Relaxed structures: InAs/InP0.75Sb0.25 on InAs(001)

Each layer is strained to the substrate's lattice, and an alloy is one quasirandom cell.

A superlattice of the two layers (As24In48P18Sb6), relaxed in r2SCAN:
96
Lattice="8.6069 0 0 0 8.6069 0 0 0 36.2266" pbc="T T T"
In 8.6 4.292 0.639
In 0.035 0.009 0.698
In 4.272 0.13 0.832
In 4.315 4.156 0.764
As 6.491 0.026 2.246
As 2.121 4.273 2.224
As 6.491 4.271 2.237
As 2.116 0.029 2.308
In 6.458 6.452 3.734
In 6.498 2.15 3.797
In 2.115 2.174 3.816
In 2.152 6.432 3.751
As 4.311 2.156 5.281
As 4.309 6.449 5.269
As 8.604 6.448 5.277
As 8.605 2.156 5.359
In 4.308 4.305 6.808
In 8.605 4.324 6.837
In 0.002 8.585 6.829
In 4.305 8.604 6.8
As 2.161 4.308 8.341
As 6.449 4.309 8.341
As 2.161 8.601 8.34
As 6.45 8.601 8.34
In 2.154 2.152 9.861
In 6.456 2.155 9.857
In 2.156 6.453 9.868
In 6.454 6.451 9.865
As 4.308 2.159 11.385
As 8.605 2.159 11.385
As 4.308 6.447 11.384
As 8.606 6.447 11.386
In 8.591 -0.001 12.896
In 0.006 4.304 12.927
In 4.301 4.308 12.919
In 4.322 8.602 12.887
As 6.451 4.312 14.447
As 2.159 8.599 14.375
As 6.45 8.6 14.438
As 2.159 4.311 14.457
In 2.177 2.11 15.918
In 2.153 6.497 15.949
In 6.435 2.151 15.953
In 6.454 6.457 15.985
As 0.018 2.114 17.408
As 4.291 2.119 17.492
As 0.016 6.493 17.489
As 4.288 6.493 17.499
In 0.109 4.264 18.892
In 8.596 0.044 19.031
In 4.182 4.305 18.959
In 4.32 0.004 19.09
P 2.127 0.031 20.457
P 6.489 0.044 20.537
P 2.117 4.269 20.453
Sb 6.479 4.284 20.522
In 2.047 6.456 21.812
In 2.14 2.144 21.941
In 6.622 6.595 22.044
In 6.462 2.04 22.162
P 0.077 2.133 23.492
P 4.223 2.125 23.479
P 0.113 6.477 23.489
Sb 4.253 6.466 23.478
In 0.158 0.005 24.943
In 0.136 4.301 24.917
In 4.159 4.163 25.027
In 4.137 0.126 25.055
Sb 6.475 0.019 26.549
P 2.118 0.02 26.569
P 2.121 4.284 26.559
Sb 6.475 4.284 26.551
In 2.129 2.137 28.013
In 2.147 6.472 27.986
In 6.463 2.152 28.295
In 6.445 6.455 28.263
P 0.079 2.131 29.552
P 4.216 2.132 29.56
P 0.075 6.479 29.552
P 4.214 6.478 29.557
In 0.153 4.289 30.91
In 4.129 4.308 30.945
In 0.045 0.023 31.01
In 4.253 0 31.043
P 6.475 0.037 32.418
Sb 6.463 4.291 32.444
P 2.128 0.018 32.506
P 2.121 4.278 32.517
In 2.037 6.458 33.881
In 6.597 6.609 33.946
In 2.142 2.137 33.985
In 6.454 2.024 34.05
P 0.011 2.122 35.455
P 4.285 2.113 35.457
P 0.027 6.483 35.469
Sb 4.298 6.477 35.478
